Relaxed point defects in Cu2ZnSnSe3S (P1)

Each is one defect in a periodic cell, named by the atoms that it adds and removes. Nearby atoms may have rearranged, and its site needn't be the most stable one. Unless it was free, the lattice is the bulk crystal's, which may come from another functional.

Zn in place of one Se atom (Cu12S6Se17Sn6Zn7, charge +2), relaxed in r2SCAN:
48
Lattice="-2.8231 8.4503 5.6113 2.8437 -8.4333 5.6295 11.2493 -0.0026 0.0199" pbc="T T T"
Se 4.375 -1.547 1.422
Se 10.016 -1.492 1.43
Se 1.35 1.428 1.431
Se 6.927 1.369 1.372
Cu 5.789 -2.796 2.944
Sn 2.842 -0.102 2.883
Sn 8.466 -0.084 2.919
Cu 11.36 -2.788 2.967
Cu 0.131 2.842 2.989
Cu 5.941 2.635 3.109
Se 4.322 -4.159 4.332
S 1.427 -1.528 4.332
S 7.021 -1.531 4.349
S 1.43 4.121 4.298
S 7.031 4.144 4.329
Se 9.972 -4.232 4.365
Se 4.297 1.448 4.357
Se 9.935 1.448 4.359
Cu 8.617 -2.663 5.449
Zn 5.6 -5.869 5.46
Zn 0.088 -0.108 5.633
Cu 2.718 2.845 5.62
Cu 8.404 2.838 5.616
Zn 0.09 5.524 5.622
Zn 11.407 -5.754 5.699
Cu 2.827 -2.761 5.651
Zn 5.693 -0.109 5.714
Zn 5.697 5.571 5.668
Zn 7.666 -4.479 6.884
Se 1.606 -4.34 7.041
Se 1.557 1.281 7.04
Se 7.213 1.289 7.043
Se 4.141 4.227 7.012
Se 9.75 4.242 7.04
Se 4.201 -1.429 7.113
Se 9.758 -1.403 7.084
Sn 5.8 -3.015 8.422
Sn 5.661 2.748 8.442
Sn 11.322 -2.891 8.509
Sn 0.004 2.746 8.483
Cu 2.952 0.048 8.591
Cu 8.531 0.007 8.629
S 4.296 1.285 9.927
S 9.859 1.299 9.942
Se 1.518 -1.365 9.961
Se 7.116 -1.385 9.966
Cu 5.586 -0.027 11.214
Cu 11.254 0.057 11.228

Zn in place of one Se atom (Cu12S6Se17Sn6Zn7, charge -2), loosely relaxed in r2SCAN:
48
Lattice="-2.8231 8.4503 5.6113 2.8437 -8.4333 5.6295 11.2493 -0.0026 0.0199" pbc="T T T"
Se 6.483 1.955 1.336
Se 4.392 -1.507 1.419
Se 1.414 1.448 1.376
Se 10.245 -1.627 1.453
Sn 8.369 -0.021 2.576
Sn 2.84 -0.081 2.88
Cu 5.747 -2.84 2.964
Cu 11.604 -2.845 2.972
Cu 0.148 2.768 2.997
Cu 5.567 2.992 3.267
Se 10.017 -4.161 4.218
Se 4.283 -4.252 4.294
S 7.043 -1.537 4.286
Se 9.944 1.351 4.323
S 1.47 4.085 4.289
S 1.513 -1.559 4.377
Se 4.277 1.388 4.448
S 7.051 4.163 4.421
Cu 8.612 -2.646 5.367
Zn 5.814 -5.707 5.469
Cu 2.837 -8.399 5.622
Cu 8.371 -8.294 5.648
Zn 0.067 -0.136 5.602
Cu 8.444 2.781 5.574
Zn 0.167 5.487 5.59
Zn 11.269 -5.678 5.702
Cu 2.884 -2.821 5.699
Zn 5.752 -0.239 5.701
Cu 2.687 2.803 5.688
Zn 5.784 5.659 5.751
Zn 7.63 -4.649 6.549
Se 1.59 1.137 7.046
Se 7.215 1.271 7.024
Se 4.162 4.218 7.01
Se 9.845 4.17 6.984
Se 1.593 -4.367 7.066
Se 4.456 -1.687 7.126
Se 9.743 -1.456 7.081
Cu 3.049 -0.257 8.422
Sn 6.199 -3.259 8.538
Sn 11.308 -2.917 8.545
Sn 0.03 2.649 8.458
Sn 5.633 2.696 8.468
Cu 8.531 0.023 8.645
S 4.179 1.181 9.739
Se 1.564 -1.392 9.932
S 9.82 1.308 10.01
Se 7.143 -1.297 10.118

Zn in place of one Se atom (Cu12S6Se17Sn6Zn7, charge -4), loosely relaxed in r2SCAN:
48
Lattice="-2.8231 8.4503 5.6113 2.8437 -8.4333 5.6295 11.2493 -0.0026 0.0199" pbc="T T T"
Se 1.393 1.683 1.154
Se 4.403 -1.427 1.317
Se 6.446 2.019 1.363
Se 10.284 -1.572 1.485
Sn 8.425 0.079 2.604
Cu 5.768 -2.688 2.842
Sn 2.428 -0.265 2.854
Cu 11.689 -2.782 3.009
Cu 0.254 2.639 3.066
Cu 5.476 3.084 3.326
Se 4.273 -4.068 4.174
Se 9.998 -4.136 4.18
S 7.048 -1.461 4.246
S 1.493 4.062 4.307
Se 4.215 1.342 4.351
Se 10.009 1.319 4.437
S 7.073 4.192 4.428
S 1.245 -1.911 4.89
Zn 5.779 -5.537 5.363
Cu 8.557 -2.646 5.355
Cu 2.837 -8.338 5.6
Cu 8.352 -8.191 5.627
Zn 5.665 -0.169 5.623
Cu 8.467 2.816 5.589
Zn 0.25 5.535 5.586
Zn 11.233 -5.63 5.72
Cu 2.741 2.747 5.665
Zn 11.231 -0.259 5.786
Zn 5.833 5.698 5.768
Cu 2.951 -2.965 5.904
Zn 7.614 -4.634 6.55
Se 7.19 1.29 6.994
Se -1.372 4.221 6.973
Se 4.174 4.254 6.987
Se 1.563 1.154 7.072
Se 1.613 -4.56 7.213
Se 4.516 -1.68 7.17
Se 9.559 -1.492 7.186
Cu 3.047 -0.253 8.425
Sn 5.628 2.728 8.441
Sn 11.316 -2.933 8.476
Sn 0.033 2.693 8.492
Sn 6.242 -3.284 8.598
Cu 8.426 0.079 8.675
S 4.157 1.256 9.711
Se 1.537 -1.397 9.919
S 9.761 1.352 9.987
Se 7.136 -1.279 10.164

Zn in place of one Se atom (Cu12S6Se17Sn6Zn7, charge +1, atomic moments summing to 0.8 μB), loosely relaxed in r2SCAN:
48
Lattice="-2.8231 8.4503 5.6113 2.8437 -8.4333 5.6295 11.2493 -0.0026 0.0199" pbc="T T T"
Se 4.366 -1.535 1.433
Se 10.027 -1.491 1.44
Se 6.941 1.389 1.397
Se 1.372 1.453 1.414
Sn 2.832 -0.084 2.883
Sn 8.463 -0.087 2.922
Cu 5.765 -2.811 2.957
Cu 11.387 -2.793 2.964
Cu 0.136 2.849 2.986
Cu 5.936 2.653 3.121
Se 9.974 -4.23 4.347
S 1.427 -1.523 4.331
S 7.013 -1.535 4.347
S 1.417 4.139 4.308
S 7.023 4.16 4.341
Se 4.332 -4.19 4.354
Se 9.944 1.449 4.357
Se 4.285 1.464 4.358
Zn 5.739 -5.829 5.509
Cu 8.585 -2.692 5.461
Cu 2.829 -8.369 5.61
Cu 2.816 -2.77 5.635
Zn 0.082 -0.11 5.642
Cu 8.404 2.849 5.607
Cu 2.717 2.86 5.63
Zn 0.095 5.524 5.618
Zn 11.399 -5.745 5.689
Zn 5.673 -0.113 5.711
Zn 5.682 5.601 5.669
Zn 7.585 -4.598 6.813
Se 1.599 -4.337 7.043
Se 1.549 1.278 7.036
Se 7.211 1.291 7.023
Se 4.144 4.23 7.021
Se 9.771 4.236 7.041
Se 4.214 -1.462 7.09
Se 9.744 -1.412 7.078
Sn 5.862 -3.026 8.436
Sn 11.313 -2.886 8.513
Cu 2.947 -0.012 8.546
Sn 0.019 2.747 8.488
Sn 5.654 2.731 8.451
Cu 8.527 0.025 8.626
S 4.281 1.23 9.862
S 9.859 1.306 9.94
Se 1.507 -1.362 9.965
Se 7.116 -1.338 10.003
Cu 5.573 0.011 11.244

Zn in place of one Cu atom (Cu11S6Se18Sn6Zn7, charge +1), relaxed in r2SCAN:
48
Lattice="-2.8231 8.4503 5.6113 2.8437 -8.4333 5.6295 11.2493 -0.0026 0.0199" pbc="T T T"
Se 4.407 -1.543 1.409
Se 1.383 1.415 1.441
Se 6.969 1.389 1.408
Se 9.985 -1.581 1.46
Sn 2.886 -0.129 2.905
Sn 8.457 -0.055 2.915
Cu 5.791 -2.806 2.958
Cu 11.429 -2.828 2.988
Cu 0.118 2.841 2.967
Cu 5.763 2.816 2.951
S 1.434 -1.531 4.32
S 7.065 -1.526 4.318
Se 4.327 1.434 4.338
S 1.43 4.105 4.306
S 7.05 4.08 4.322
Se 4.348 -4.177 4.352
Se 9.967 -4.2 4.354
Se 9.961 1.44 4.361
Zn 5.772 -5.726 5.62
Cu 2.799 -2.795 5.617
Cu 8.42 -2.802 5.614
Zn 0.108 -0.111 5.644
Cu 2.796 2.836 5.601
Cu 8.413 2.824 5.624
Zn 5.693 5.479 5.617
Zn 8.427 8.412 5.649
Zn 11.359 -5.726 5.679
Zn 5.731 -0.113 5.655
Zn 0.116 5.481 5.675
Se 1.598 -4.343 7.035
Se 7.222 -4.349 7.039
Se 4.179 -1.414 7.034
Se 9.799 -1.416 7.035
Se 1.595 1.28 7.021
Se 7.216 1.273 7.042
Se 4.168 4.203 7.035
Se 9.79 4.195 7.051
Sn 5.686 -2.894 8.498
Sn 11.27 -2.924 8.493
Sn 5.681 2.726 8.496
Sn 0.096 2.754 8.476
Cu 2.981 0.035 8.559
Cu 8.597 -0.001 8.578
Se 1.561 -1.406 9.931
S 4.262 1.294 9.932
S 9.879 1.307 9.926
Se 7.16 -1.377 9.968
Cu 5.625 0.023 11.223

Zn in place of one Sn atom (Cu12S6Se18Sn5Zn7, charge -2), relaxed in r2SCAN:
48
Lattice="-2.8231 8.4503 5.6113 2.8437 -8.4333 5.6295 11.2493 -0.0026 0.0199" pbc="T T T"
Cu 5.556 -0.01 0.032
Se 10.023 -1.539 1.433
Se 6.974 1.396 1.417
Se 4.32 -1.462 1.485
Se 1.424 1.321 1.482
Cu 5.743 -2.756 2.93
Zn 2.829 -0.118 2.898
Sn 8.481 -0.084 2.893
Cu 0.198 2.784 2.937
Cu 11.46 -2.772 2.988
Cu 5.728 2.799 2.999
Se 9.977 -4.193 4.343
S 1.498 -1.475 4.278
S 7.058 -1.519 4.318
Se 4.256 1.371 4.259
S 1.421 4.114 4.318
S 7.046 4.106 4.31
Se 4.358 -4.198 4.351
Se 9.961 1.427 4.359
Cu 2.788 -2.788 5.596
Cu 8.425 -2.793 5.619
Zn 0.171 -0.162 5.585
Zn 5.67 -0.04 5.571
Cu 2.828 2.813 5.556
Cu 8.411 2.834 5.621
Cu 2.847 -8.374 5.658
Zn 5.688 -5.798 5.715
Zn 11.38 -5.733 5.673
Zn 5.718 5.513 5.658
Zn 0.169 5.578 5.7
Se 7.221 -4.346 7.04
Se 4.192 -1.416 7.025
Se 9.823 -1.405 7.043
Se 1.583 1.298 7.024
Se 7.188 1.278 7.037
Se 4.151 4.22 7.036
Se 9.807 4.213 7.036
Se 1.619 -4.36 7.051
Sn 5.683 -2.895 8.511
Sn 11.33 -2.893 8.514
Sn 0.059 2.739 8.505
Sn 5.655 2.734 8.502
Cu 2.967 0.013 8.568
Cu 8.591 0.019 8.58
S 4.258 1.294 9.94
Se 1.528 -1.365 9.975
Se 7.163 -1.368 9.974
S 9.88 1.294 9.95

Sn in place of one S atom (Cu12S5Se18Sn7Zn6, charge -2), loosely relaxed in r2SCAN:
48
Lattice="-2.8231 8.4503 5.6113 2.8437 -8.4333 5.6295 11.2493 -0.0026 0.0199" pbc="T T T"
Se 4.433 -1.49 1.376
Se 10.092 -1.474 1.437
Se 1.413 1.437 1.406
Se 6.971 1.451 1.414
Cu 11.313 -3.051 2.73
Cu 5.83 -2.738 2.895
Sn 8.491 -0.048 2.872
Cu 5.787 2.925 2.93
Sn 2.803 -0.171 2.958
Cu 0.241 2.756 3.041
Se 4.542 -4.23 4.33
Se 9.961 -4.194 4.312
S 7.076 -1.482 4.301
Se 4.366 1.515 4.25
S 1.478 4.152 4.295
S 7.045 4.163 4.331
Se 9.87 1.486 4.381
Sn 1.319 -1.833 4.523
Cu 8.488 -8.378 5.618
Cu 2.875 -8.347 5.603
Cu 8.442 -2.759 5.604
Zn 5.635 -0.081 5.576
Cu 2.815 2.831 5.583
Cu 8.292 2.815 5.635
Zn 0.176 5.558 5.613
Zn 5.852 -5.816 5.669
Zn 11.377 -5.701 5.653
Zn 11.221 -0.068 5.708
Zn 5.776 5.539 5.73
Cu 2.977 -3.209 5.756
Se 4.048 -1.455 6.864
Se 9.867 4.139 6.914
Se 7.237 -4.31 7.009
Se 1.521 1.311 7.001
Se 7.132 1.256 7.048
Se 4.195 4.201 7.025
Se 1.575 -4.473 7.189
Se 9.674 -1.375 7.159
Sn 11.287 -2.852 8.507
Sn 5.725 -2.724 8.494
Cu 2.912 -0.029 8.455
Sn 0.12 2.802 8.518
Sn 5.596 2.672 8.569
Cu 8.527 0.115 8.662
Se 1.532 -1.359 9.949
S 4.195 1.141 9.906
S 9.91 1.367 9.949
Se 7.269 -1.331 10.111

Sn in place of one S atom (Cu12S5Se18Sn7Zn6, charge -1, atomic moments summing to 0.7 μB), loosely relaxed in r2SCAN:
48
Lattice="-2.8231 8.4503 5.6113 2.8437 -8.4333 5.6295 11.2493 -0.0026 0.0199" pbc="T T T"
Se 4.433 -1.485 1.378
Se 10.057 -1.489 1.402
Se 1.404 1.444 1.399
Se 6.976 1.421 1.408
Cu 11.301 -3.028 2.727
Cu 5.824 -2.738 2.896
Sn 2.799 -0.154 2.932
Sn 8.501 -0.056 2.88
Cu 5.796 2.896 2.927
Cu 0.215 2.768 3.028
Se 4.476 -4.173 4.337
Se 9.936 -4.209 4.294
S 7.082 -1.492 4.3
Se 4.368 1.496 4.252
S 1.459 4.145 4.295
S 7.047 4.138 4.326
Se 9.939 1.431 4.382
Sn 1.299 -1.841 4.521
Cu 2.868 -8.347 5.609
Zn 11.348 -5.721 5.625
Cu 8.437 -2.779 5.596
Zn 5.692 -0.061 5.571
Cu 2.828 2.837 5.56
Cu 8.347 2.797 5.591
Zn 0.167 5.569 5.629
Zn 5.816 -5.778 5.655
Zn 5.743 5.538 5.676
Zn 11.262 -0.065 5.828
Cu 3.012 -3.168 5.888
Se 9.849 4.142 6.906
Se 7.239 -4.316 7.017
Se 4.157 -1.408 6.977
Se 1.562 1.348 7.033
Se 7.165 1.273 7.035
Se 4.181 4.217 7.012
Se 1.539 -4.473 7.172
Se 9.684 -1.406 7.152
Sn 11.286 -2.856 8.533
Sn 5.719 -2.826 8.497
Cu 2.916 -0.006 8.505
Sn 5.602 2.68 8.52
Sn 0.089 2.812 8.516
Cu 8.543 0.11 8.637
S 4.208 1.202 9.916
S 9.905 1.352 9.943
Se 1.533 -1.351 9.961
Se 7.199 -1.347 10.01
Cu 5.652 0.058 11.213

Sn in place of one Se atom (Cu12S6Se17Sn7Zn6, charge -2), relaxed in r2SCAN:
48
Lattice="-2.8231 8.4503 5.6113 2.8437 -8.4333 5.6295 11.2493 -0.0026 0.0199" pbc="T T T"
Se 9.977 -1.568 1.404
Se 6.967 1.329 1.404
Se 4.39 -1.578 1.47
Se 1.188 1.375 1.559
Cu 5.754 -2.955 2.924
Sn 2.845 -0.102 2.9
Cu 5.738 2.75 2.913
Cu 0.144 3.074 2.907
Cu 11.31 -2.775 3.046
Sn 8.523 -0.086 2.976
S 7.046 -1.68 4.23
Se 9.896 -4.295 4.271
S 1.471 -1.564 4.325
S 1.47 4.174 4.322
S 6.867 4.186 4.26
Se 4.311 -4.232 4.38
Se 4.34 1.395 4.361
Sn 9.978 1.639 4.562
Zn 11.273 -5.745 5.617
Cu 8.436 -2.875 5.58
Cu 2.859 -2.753 5.649
Zn 0.158 -0.14 5.643
Zn 5.929 -0.142 5.55
Cu 2.792 2.829 5.626
Cu 8.351 3.292 5.618
Zn 0.096 5.563 5.64
Cu 2.741 8.423 5.637
Cu 8.375 8.431 5.621
Zn 5.599 5.584 5.68
Zn 5.607 -5.775 5.781
Se 7.72 1.217 6.535
Se 7.182 -4.368 7.049
Se 1.556 -4.32 6.974
Se 9.868 -1.515 7.006
Se 4.274 -1.338 7.019
Se 4.205 4.16 7.024
Se 1.658 1.258 7.099
Se -1.414 4.323 7.122
Cu 8.668 0.052 8.443
Sn 5.69 2.31 8.41
Sn 11.287 -2.933 8.536
Sn 5.741 -2.835 8.513
Sn 0.058 2.69 8.502
Cu 3.064 0.027 8.61
Se 1.524 -1.379 9.936
Se 7.174 -1.232 9.905
S 9.866 1.276 9.937
S 4.057 1.241 10.2

Sn in place of one Cu atom (Cu11S6Se18Sn7Zn6, charge +3), loosely relaxed in r2SCAN:
48
Lattice="-2.8231 8.4503 5.6113 2.8437 -8.4333 5.6295 11.2493 -0.0026 0.0199" pbc="T T T"
Se 1.441 1.266 1.336
Se 10.038 -1.57 1.429
Se 4.44 -1.525 1.405
Se 6.943 1.411 1.417
Sn 8.384 -0.185 2.787
Sn 0.092 2.792 2.889
Cu 5.782 -2.803 2.971
Cu 11.404 -2.831 2.977
Sn 2.971 -0.179 2.994
Cu 5.756 2.819 2.968
Se 4.331 -4.182 4.346
Se 9.95 -4.19 4.335
S 1.418 -1.552 4.315
S 7.054 -1.535 4.337
S 7.028 4.082 4.328
Se 9.865 1.35 4.427
Se 4.352 1.461 4.37
S 1.505 4.176 4.389
Zn 11.28 -5.827 5.553
Zn 5.81 -5.665 5.569
Cu 2.845 -2.755 5.596
Cu 8.409 -2.825 5.595
Cu 2.824 2.835 5.64
Zn 0.191 -0.172 5.741
Zn 5.755 -0.094 5.666
Cu 8.372 2.858 5.658
Zn 5.717 5.497 5.659
Zn 0.035 5.569 5.746
Se 1.465 -4.243 6.941
Se 7.245 -4.361 7.042
Se 4.179 -1.388 7.036
Se 9.771 -1.426 7.017
Se 1.602 1.297 7.043
Se 4.161 4.231 7.045
Se 7.22 1.276 7.056
Se 9.782 4.197 7.056
Sn 5.787 -2.797 8.43
Sn 0.055 2.734 8.498
Sn 5.671 2.728 8.485
Sn 11.208 -2.796 8.623
Cu 2.995 0.046 8.569
Cu 8.62 0.01 8.585
S 4.267 1.304 9.93
S 9.898 1.285 9.944
Se 7.188 -1.352 9.994
Se 1.582 -1.345 9.957
Cu 5.64 0.046 11.211
Cu 11.217 -0.041 11.209

Sn in place of one Cu atom (Cu11S6Se18Sn7Zn6, charge +1), loosely relaxed in r2SCAN:
48
Lattice="-2.8231 8.4503 5.6113 2.8437 -8.4333 5.6295 11.2493 -0.0026 0.0199" pbc="T T T"
Se 4.463 -1.565 1.428
Se 1.403 1.349 1.441
Se 6.967 1.379 1.436
Se 9.868 -1.736 1.686
Sn 2.915 -0.161 2.91
Cu 5.809 -2.835 2.997
Sn 8.422 -0.051 2.988
Cu 0.146 2.776 2.96
Cu 5.787 2.845 2.958
Cu 11.503 -2.877 3.063
Se 4.339 1.437 4.319
S 1.511 4.015 4.272
S 7.066 4.101 4.339
Se 4.354 -4.193 4.373
Se 9.881 -4.098 4.405
S 1.465 -1.529 4.362
S 7.015 -1.507 4.363
Se 9.969 1.437 4.393
Zn 5.774 -5.75 5.639
Cu 2.813 -2.82 5.637
Cu 2.811 2.764 5.627
Cu 8.417 2.84 5.647
Zn 0.277 5.419 5.641
Zn 11.237 -5.599 5.745
Cu 8.374 -2.723 5.677
Zn 0.121 -0.11 5.664
Zn 5.694 -0.088 5.65
Zn 5.663 5.442 5.663
Se 1.631 -4.403 7.027
Se 7.232 -4.353 7.037
Se 4.205 -1.427 7.017
Se 7.18 1.283 7.011
Se 9.806 4.319 6.951
Se 9.841 -1.421 7.084
Se 1.563 1.288 7.072
Se 4.135 4.159 7.059
Sn 0.051 2.88 8.41
Sn 11.353 -2.964 8.496
Sn 5.709 -2.903 8.498
Cu 8.561 -0.009 8.547
Cu 3.079 0.085 8.51
Sn 5.705 2.746 8.525
S 9.491 1.753 9.613
Se 1.847 -1.569 9.785
Se 7.183 -1.387 9.988
S 4.298 1.299 9.954
Sn 11.035 -0.111 10.964
Cu 5.645 0.01 11.235

Sn in place of one Cu atom (Cu11S6Se18Sn7Zn6, charge +2, atomic moments summing to 0.7 μB), loosely relaxed in r2SCAN:
48
Lattice="-2.8231 8.4503 5.6113 2.8437 -8.4333 5.6295 11.2493 -0.0026 0.0199" pbc="T T T"
Se 4.436 -1.549 1.413
Se 6.955 1.382 1.407
Se 9.862 -1.712 1.601
Se 1.508 1.482 1.555
Cu 11.45 -2.854 3.033
Cu 5.788 -2.82 2.98
Sn 2.961 -0.172 2.975
Sn 8.397 -0.028 2.979
Cu 0.107 2.843 2.994
Cu 5.774 2.821 2.95
S 1.441 -1.534 4.343
S 7.026 -1.525 4.345
S 1.469 4.079 4.307
S 7.055 4.076 4.329
Se 4.346 -4.184 4.366
Se 9.923 -4.167 4.368
Se 4.365 1.444 4.359
Se 9.963 1.439 4.376
Zn 5.828 -5.691 5.603
Cu 2.798 -2.813 5.623
Cu 8.4 -2.762 5.634
Zn 0.111 -0.111 5.649
Cu 2.807 2.803 5.603
Cu 8.421 2.829 5.628
Zn 5.628 5.425 5.589
Sn 8.415 8.394 5.598
Zn 11.289 -5.672 5.698
Zn 5.725 -0.112 5.675
Zn 0.191 5.455 5.678
Se 1.613 -4.389 7.014
Se 7.247 -4.33 7.048
Se 4.181 -1.427 7.02
Se 9.807 -1.411 7.041
Se 1.581 1.284 7.026
Se 7.203 1.289 7.022
Se 4.133 4.183 7.049
Se 9.782 4.261 7.003
Sn 11.26 -2.981 8.445
Sn 0.099 2.834 8.41
Sn 5.69 -2.895 8.491
Cu 8.545 -0.015 8.539
Cu 3.035 0.076 8.512
Sn 5.68 2.731 8.493
Se 1.716 -1.522 9.784
S 9.702 1.484 9.753
S 4.275 1.297 9.936
Se 7.156 -1.38 9.971
Cu 5.627 0.017 11.22

Sn in place of one Zn atom (Cu12S6Se18Sn7Zn5, charge +2), loosely relaxed in r2SCAN:
48
Lattice="-2.8231 8.4503 5.6113 2.8437 -8.4333 5.6295 11.2493 -0.0026 0.0199" pbc="T T T"
Se 4.393 -1.546 1.4
Se 10.013 -1.545 1.436
Se 6.977 1.394 1.425
Se 1.262 1.316 1.473
Cu 5.819 -2.777 2.92
Sn 2.912 -0.151 2.95
Sn 8.476 -0.094 2.89
Cu 11.385 -2.818 2.97
Cu 0.113 2.843 2.97
Cu 5.803 2.795 2.998
Se 4.263 -4.119 4.241
S 1.42 -1.556 4.313
S 7.063 -1.525 4.326
Se 9.957 1.42 4.347
S 1.42 4.091 4.322
S 7.051 4.113 4.33
Se 9.969 -4.196 4.368
Se 4.333 1.442 4.363
Cu 8.456 -8.421 5.642
Cu 2.772 -2.785 5.642
Cu 8.462 -2.77 5.604
Zn 0.097 -0.131 5.637
Cu 2.787 2.831 5.613
Cu 8.422 2.822 5.585
Zn 0.081 5.501 5.639
Sn 5.729 -5.712 5.661
Zn 11.366 -5.737 5.675
Zn 5.756 -0.104 5.653
Zn 5.722 5.518 5.657
Se 1.593 -4.349 7.036
Se 4.185 -1.408 7.02
Se 1.581 1.273 7.014
Se 7.247 1.268 7.025
Se 4.163 4.208 7.022
Se 9.756 4.218 7.024
Se 7.316 -4.265 7.131
Se 9.808 -1.415 7.06
Sn -0.039 2.666 8.415
Sn 5.746 2.774 8.432
Sn 11.312 -2.901 8.517
Cu 2.939 -0.009 8.546
Sn 5.634 -2.828 8.586
Cu 8.606 0.014 8.589
S 4.3 1.227 9.866
Se 1.534 -1.381 9.96
Se 7.174 -1.345 9.99
S 9.866 1.29 9.962
Cu 11.213 -0.018 11.219

One Cu vacancy (Cu31S16Se48Sn16Zn16, charge -1), relaxed in r2SCAN:
127
Lattice="-11.2286 0.0196 11.2209 -11.2212 -11.2523 -0.0143 0.0488 -11.2378 11.2463" pbc="T T T"
Se -6.85 -7.15 1.405
Se -4.257 -4.233 1.399
Se -1.237 -1.52 1.412
Se -9.916 -9.782 1.46
Cu -11.067 -14.035 2.929
Sn -13.986 -11.329 2.888
Cu -5.472 -8.423 2.942
Sn -8.404 -5.738 2.898
Cu -5.473 -2.806 2.927
S -9.774 -12.762 4.302
Se -12.491 -9.806 4.254
Se -6.906 -9.826 4.326
S -4.174 -7.151 4.316
S -9.789 -7.14 4.294
Se -6.901 -4.19 4.319
Se -1.282 -4.191 4.335
S -4.198 -1.532 4.307
Cu -8.425 -14.05 5.589
Zn -16.734 -11.364 5.623
Zn -11.153 -11.336 5.589
Cu -8.449 -8.408 5.579
Cu -2.813 -8.43 5.602
Zn -11.087 -5.746 5.594
Zn -5.513 -5.734 5.638
Cu -2.829 -2.8 5.597
Se -9.623 -15.594 7.025
Se -12.664 -12.664 7.013
Se -7.041 -12.663 7.022
Se -15.253 -9.959 7.003
Se -9.643 -9.971 7.01
Se -4.016 -9.972 7.032
Se -12.671 -7.03 6.995
Se -7.053 -7.043 7.027
Se -1.428 -7.043 7.036
Se -9.649 -4.333 7.026
Se -4.027 -4.345 7.033
Se -7.068 -1.408 7.023
Sn -11.173 -14.152 8.484
Sn -16.788 -14.147 8.475
Cu -19.5 -11.229 8.542
Cu -13.875 -11.23 8.543
Cu -8.256 -11.228 8.549
Sn -16.803 -8.528 8.47
Sn -11.179 -8.517 8.461
Sn -5.546 -8.516 8.497
Cu -13.876 -5.605 8.535
Sn -11.183 -2.887 8.484
Cu -13.858 -16.86 8.556
Cu -2.619 -11.228 8.571
Cu -8.259 -5.602 8.556
S -12.569 -15.59 9.937
S -6.949 -15.58 9.932
Se -15.312 -12.626 9.941
Se -9.687 -12.631 9.946
S -12.587 -9.95 9.917
S -6.966 -9.954 9.928
S -1.335 -9.957 9.949
S -18.216 -9.949 9.918
Se -15.325 -6.995 9.929
Se -9.705 -6.999 9.941
S -12.606 -4.318 9.921
S -6.978 -4.322 9.937
Se -9.669 -18.249 9.956
Se -4.064 -12.625 9.956
Se -4.069 -7.003 9.968
Se -9.723 -1.356 9.958
Cu -11.257 -16.898 11.249
Cu -5.594 -16.862 11.219
Zn -19.53 -14.151 11.247
Cu -16.861 -11.233 11.204
Cu -11.231 -11.236 11.203
Cu -5.604 -11.23 11.217
Zn -13.927 -8.542 11.241
Cu -11.245 -5.602 11.203
Cu -5.613 -5.603 11.222
Cu -11.157 -22.434 11.258
Zn -13.848 -19.761 11.291
Zn -13.912 -14.18 11.256
Zn -8.29 -14.18 11.266
Zn -19.572 -8.573 11.272
Zn -8.3 -8.541 11.252
Zn -13.929 -2.898 11.255
Se -9.827 -15.483 12.644
Se -18.063 -12.764 12.647
Se -12.428 -12.777 12.64
Se -6.807 -12.773 12.643
Se -4.211 -9.854 12.644
Se -15.479 -9.835 12.632
Se -9.848 -9.845 12.639
Se -6.818 -7.151 12.647
Se -12.448 -7.145 12.635
Se -9.866 -4.21 12.637
Se -12.354 -18.464 12.702
Se -15.451 -15.475 12.651
Sn -19.641 -11.282 14.047
Sn -13.911 -16.992 14.06
Sn -13.974 -11.327 14.091
Sn -8.346 -11.33 14.109
Sn -13.991 -5.698 14.097
Sn -8.361 -5.698 14.098
Cu -16.634 -19.666 14.161
Cu -11.041 -14.053 14.174
Cu -16.668 -14.035 14.169
Cu -11.057 -8.409 14.17
S -15.348 -18.384 15.533
S -15.382 -12.754 15.542
S -9.761 -12.762 15.549
S -9.774 -7.129 15.547
Se -18.109 -15.431 15.556
Se -12.491 -15.439 15.56
Se -12.498 -9.805 15.56
Se -6.869 -9.801 15.568
Cu -13.969 -19.697 16.786
Zn -16.689 -16.983 16.845
Cu -14.023 -14.041 16.82
Cu -8.397 -14.042 16.832
Cu -8.411 -8.409 16.832
Zn -22.332 -16.969 16.859
Zn -16.729 -11.336 16.85
Zn -11.094 -11.349 16.877
Se -18.245 -18.27 18.245
Se -15.225 -15.581 18.251
Se -12.644 -12.649 18.258
Se -9.617 -9.948 18.265
Sn -22.375 -19.755 19.723
Sn -16.767 -14.131 19.709
Cu -19.463 -16.845 19.781
